Relaxed structures: P42/mnm TiO2(110) on P-3m1 SnSe2(0001)

4 cells of TiO2(110) on 6 of SnSe2(0001), with [1-10] along [1-100]; the film is strained by +2.4% and −2.8% in the plane and +0.9% along its normal. The learned potential PET-MAD placed the film on the substrate, for up to three pairs of terminations. DFT then relaxed up to 6 Å on each side of the interface, with the rest of the substrate held and the rest of the film rigid, and the same atoms of each slab alone.

The interface (96 O, 48 Se, 24 Sn and 48 Ti atoms), relaxed in r2SCAN+rVV10:
216
Lattice="0 6.6416 0 -11.5035 0 0 0 0 57.6" pbc="T T F"
Se -9.579 1.112 7.298
Se -5.744 1.112 7.298
Se -1.91 1.112 7.298
Se -11.496 4.433 7.298
Se -7.662 4.433 7.298
Se -3.827 4.433 7.298
Sn -11.496 0.003 8.866
Sn -7.661 0.003 8.866
Sn -3.827 0.003 8.866
Sn -9.578 3.324 8.866
Sn -5.744 3.324 8.866
Sn -1.909 3.324 8.866
Se -11.499 2.217 10.439
Se -7.664 2.217 10.439
Se -3.83 2.217 10.439
Se -9.581 5.537 10.439
Se -5.747 5.537 10.439
Se -1.912 5.537 10.439
Se -9.586 1.107 13.472
Se -5.752 1.107 13.472
Se -1.917 1.107 13.472
Se -7.669 4.428 13.472
Se -3.835 4.428 13.472
Se 0 4.428 13.472
Sn -7.669 0 15.048
Sn -3.835 0 15.048
Sn 0 0 15.048
Sn -9.586 3.321 15.048
Sn -5.752 3.321 15.048
Sn -1.917 3.321 15.048
Se -7.669 2.214 16.623
Se -3.835 2.214 16.623
Se 0 2.214 16.623
Se -9.586 5.535 16.623
Se -5.752 5.535 16.623
Se -1.917 5.535 16.623
Se -9.586 1.107 19.692
Se -5.752 1.107 19.692
Se -1.917 1.107 19.692
Se -7.669 4.428 19.692
Se -3.835 4.428 19.692
Se 0 4.428 19.692
Sn -7.669 0 21.268
Sn -3.835 0 21.268
Sn 0 0 21.268
Sn -9.586 3.321 21.268
Sn -5.752 3.321 21.268
Sn -1.917 3.321 21.268
Se -7.669 2.214 22.843
Se -3.835 2.214 22.843
Se 0 2.214 22.843
Se -9.586 5.535 22.843
Se -5.752 5.535 22.843
Se -1.917 5.535 22.843
Se -9.589 1.146 25.822
Se -5.754 1.146 25.829
Se -1.918 1.147 25.821
Se -7.672 4.413 25.868
Se -3.837 4.412 25.87
Se -0.002 4.421 25.864
Sn -7.671 0.017 27.382
Sn -3.836 0.018 27.382
Sn -0.003 0.024 27.378
Sn -9.591 3.329 27.452
Sn -5.755 3.327 27.463
Sn -1.917 3.329 27.453
Se -7.675 2.173 29.002
Se -3.835 2.174 29.002
Se -0.002 2.192 29
Se -9.586 5.591 28.97
Se -5.752 5.58 28.976
Se -1.922 5.59 28.97
O -7.161 3.929 31.445
O -1.409 3.867 31.445
O -10.037 3.866 31.451
O -4.285 3.93 31.451
O -5.723 1.824 32.528
O -11.475 5.978 32.526
O -11.476 1.827 32.58
O -8.601 1.825 32.554
O -2.845 1.826 32.556
Ti -11.478 3.912 32.552
Ti -8.596 3.913 32.552
Ti -5.726 3.897 32.551
Ti -2.844 3.895 32.552
O -8.597 5.976 32.554
O -5.724 5.975 32.577
O -2.849 5.977 32.551
Ti -10.038 0.589 32.854
Ti -7.162 0.585 32.856
Ti -4.286 0.575 32.853
Ti -1.41 0.579 32.857
O -10.037 3.916 34.004
O -7.162 3.879 33.999
O -4.285 3.889 34.004
O -1.41 3.926 33.999
O -10.038 0.575 34.682
O -7.162 0.583 34.684
O -4.286 0.586 34.682
O -1.41 0.578 34.684
Ti -7.162 3.738 35.88
Ti -10.038 3.904 35.87
Ti -4.286 3.9 35.869
Ti -1.41 4.065 35.88
Ti -8.601 0.439 36.039
Ti -5.721 0.438 36.038
Ti -11.473 0.723 36.039
Ti -2.85 0.723 36.039
O -11.482 2.585 35.969
O -8.617 2.575 35.969
O -5.709 2.575 35.973
O -2.838 2.585 35.974
O -11.461 5.228 35.974
O -8.59 5.219 35.974
O -5.73 5.218 35.97
O -2.865 5.228 35.969
O -10.037 0.581 37.247
O -7.161 0.581 37.247
O -4.285 0.581 37.247
O -1.41 0.581 37.247
O -10.037 3.902 37.958
O -7.161 3.902 37.958
O -4.285 3.902 37.958
O -1.409 3.902 37.958
Ti -10.037 0.581 39.239
Ti -7.161 0.581 39.239
Ti -4.285 0.581 39.239
Ti -1.409 0.581 39.239
O -11.475 1.879 39.239
O -8.599 1.879 39.239
O -5.723 1.879 39.239
O -2.847 1.879 39.239
Ti -11.475 3.901 39.239
Ti -8.599 3.901 39.239
Ti -5.723 3.901 39.239
Ti -2.848 3.901 39.239
O -11.475 5.923 39.239
O -8.599 5.923 39.239
O -5.723 5.923 39.239
O -2.847 5.923 39.239
O -10.037 3.902 40.52
O -7.161 3.902 40.52
O -4.285 3.902 40.52
O -1.41 3.902 40.52
O -10.037 0.581 41.231
O -7.161 0.581 41.231
O -4.285 0.581 41.231
O -1.409 0.581 41.231
Ti -11.475 0.581 42.512
Ti -8.599 0.581 42.512
Ti -5.723 0.581 42.512
Ti -2.848 0.581 42.512
O -11.475 2.603 42.511
O -8.599 2.603 42.511
O -5.723 2.603 42.511
O -2.847 2.603 42.511
Ti -10.037 3.901 42.511
Ti -7.161 3.901 42.511
Ti -4.285 3.901 42.511
Ti -1.409 3.901 42.511
O -11.475 5.2 42.511
O -8.599 5.2 42.511
O -5.723 5.2 42.511
O -2.847 5.2 42.511
O -10.037 0.581 43.792
O -7.161 0.581 43.792
O -4.285 0.581 43.792
O -1.41 0.581 43.792
O -10.037 3.902 44.503
O -7.161 3.902 44.503
O -4.285 3.902 44.503
O -1.409 3.902 44.503
Ti -11.474 3.902 45.704
Ti -8.598 3.902 45.704
Ti -5.723 3.902 45.704
Ti -2.847 3.902 45.704
O -11.477 1.908 45.796
O -8.601 1.908 45.796
O -5.725 1.908 45.796
O -2.849 1.908 45.796
O -11.477 5.893 45.795
O -8.601 5.893 45.795
O -5.726 5.893 45.795
O -2.85 5.893 45.795
Ti -10.02 0.581 45.905
Ti -7.144 0.581 45.905
Ti -4.269 0.581 45.905
Ti -1.393 0.581 45.905
O -10.038 3.902 47.058
O -7.162 3.902 47.058
O -4.286 3.902 47.058
O -1.41 3.902 47.058
O -10.037 0.581 47.778
O -7.161 0.581 47.778
O -4.285 0.581 47.778
O -1.409 0.581 47.778
Ti -10.031 3.902 48.876
Ti -7.155 3.902 48.876
Ti -4.279 3.902 48.876
Ti -1.403 3.902 48.876
Ti -11.461 0.585 49.239
Ti -8.585 0.585 49.239
Ti -5.709 0.585 49.239
Ti -2.833 0.585 49.239
O -11.471 2.656 49.2
O -8.596 2.656 49.2
O -5.72 2.656 49.2
O -2.844 2.656 49.2
O -11.47 5.141 49.198
O -8.594 5.141 49.198
O -5.718 5.141 49.198
O -2.843 5.141 49.198
O -10.03 0.578 50.337
O -7.154 0.578 50.337
O -4.278 0.578 50.337
O -1.402 0.578 50.337

The strained slab of P42/mnm TiO2(110) alone (96 O and 48 Ti atoms), relaxed in r2SCAN+rVV10:
144
Lattice="0 6.6416 0 -11.5035 0 0 0 0 32" pbc="T T F"
O -10.038 3.901 6.547
O -4.286 3.906 6.547
O -7.162 3.903 6.554
O -1.41 3.903 6.554
Ti -11.472 3.906 7.648
Ti -8.603 3.905 7.649
Ti -5.721 3.905 7.648
Ti -2.851 3.906 7.648
O -11.476 1.827 7.674
O -8.601 1.827 7.674
O -5.725 1.823 7.666
O -2.849 1.823 7.666
O -11.477 5.984 7.666
O -8.6 5.984 7.666
O -5.724 5.98 7.674
O -2.849 5.98 7.674
Ti -10.037 0.583 7.989
Ti -7.161 0.583 7.986
Ti -4.286 0.585 7.989
Ti -1.41 0.584 7.986
O -10.038 3.918 9.11
O -7.162 3.903 9.115
O -4.286 3.888 9.11
O -1.41 3.904 9.115
O -10.038 0.586 9.811
O -7.162 0.583 9.809
O -4.286 0.581 9.811
O -1.411 0.584 9.809
Ti -4.286 3.741 10.987
Ti -7.163 3.902 10.977
Ti -1.41 3.904 10.977
Ti -10.038 4.066 10.988
O -11.468 2.588 11.092
O -8.608 2.587 11.092
O -5.74 2.578 11.086
O -2.833 2.578 11.086
O -11.491 5.23 11.086
O -8.585 5.23 11.086
O -5.717 5.22 11.092
O -2.856 5.221 11.092
Ti -5.726 0.437 11.165
Ti -2.845 0.439 11.165
Ti -11.478 0.728 11.165
Ti -8.597 0.726 11.165
O -10.038 0.584 12.37
O -7.162 0.584 12.37
O -4.286 0.584 12.37
O -1.41 0.584 12.37
O -10.038 3.905 13.081
O -7.162 3.905 13.081
O -4.286 3.905 13.081
O -1.41 3.905 13.081
Ti -10.038 0.584 14.361
Ti -7.162 0.584 14.361
Ti -4.286 0.584 14.361
Ti -1.41 0.584 14.361
O -11.476 1.882 14.361
O -8.6 1.882 14.361
O -5.724 1.882 14.361
O -2.848 1.882 14.361
Ti -11.476 3.904 14.361
Ti -8.6 3.904 14.361
Ti -5.724 3.904 14.361
Ti -2.848 3.904 14.361
O -11.476 5.926 14.361
O -8.6 5.926 14.361
O -5.724 5.926 14.361
O -2.848 5.926 14.361
O -10.038 3.904 15.642
O -7.162 3.904 15.642
O -4.286 3.904 15.642
O -1.41 3.904 15.642
O -10.038 0.584 16.353
O -7.162 0.584 16.353
O -4.286 0.584 16.353
O -1.41 0.584 16.353
Ti -11.476 0.583 17.634
Ti -8.6 0.583 17.634
Ti -5.724 0.583 17.634
Ti -2.848 0.583 17.634
O -11.476 2.605 17.634
O -8.6 2.605 17.634
O -5.724 2.605 17.634
O -2.848 2.605 17.634
Ti -10.038 3.904 17.634
Ti -7.162 3.904 17.634
Ti -4.286 3.904 17.634
Ti -1.41 3.904 17.634
O -11.476 5.203 17.634
O -8.6 5.203 17.634
O -5.724 5.203 17.634
O -2.848 5.203 17.634
O -10.038 0.584 18.915
O -7.162 0.584 18.915
O -4.286 0.584 18.915
O -1.41 0.584 18.915
O -10.038 3.905 19.625
O -7.162 3.905 19.625
O -4.286 3.905 19.625
O -1.41 3.905 19.625
Ti -11.475 3.905 20.826
Ti -8.599 3.905 20.826
Ti -5.724 3.905 20.826
Ti -2.848 3.905 20.826
O -11.477 1.911 20.918
O -8.601 1.911 20.918
O -5.726 1.911 20.918
O -2.85 1.911 20.918
O -11.478 5.896 20.917
O -8.602 5.896 20.917
O -5.726 5.896 20.917
O -2.85 5.896 20.917
Ti -10.021 0.583 21.027
Ti -7.145 0.583 21.027
Ti -4.269 0.583 21.027
Ti -1.393 0.583 21.027
O -10.039 3.904 22.181
O -7.163 3.904 22.181
O -4.287 3.904 22.181
O -1.411 3.904 22.181
O -10.038 0.584 22.9
O -7.162 0.584 22.9
O -4.286 0.584 22.9
O -1.41 0.584 22.9
Ti -10.032 3.905 23.998
Ti -7.156 3.905 23.998
Ti -4.28 3.905 23.998
Ti -1.404 3.905 23.998
O -11.472 2.659 24.322
O -8.596 2.659 24.322
O -5.721 2.659 24.322
O -2.845 2.659 24.322
O -11.471 5.144 24.321
O -8.595 5.144 24.321
O -5.719 5.144 24.321
O -2.843 5.144 24.321
Ti -11.462 0.588 24.361
Ti -8.586 0.588 24.361
Ti -5.71 0.588 24.361
Ti -2.834 0.588 24.361
O -10.03 0.581 25.459
O -7.155 0.581 25.459
O -4.279 0.581 25.459
O -1.403 0.581 25.459
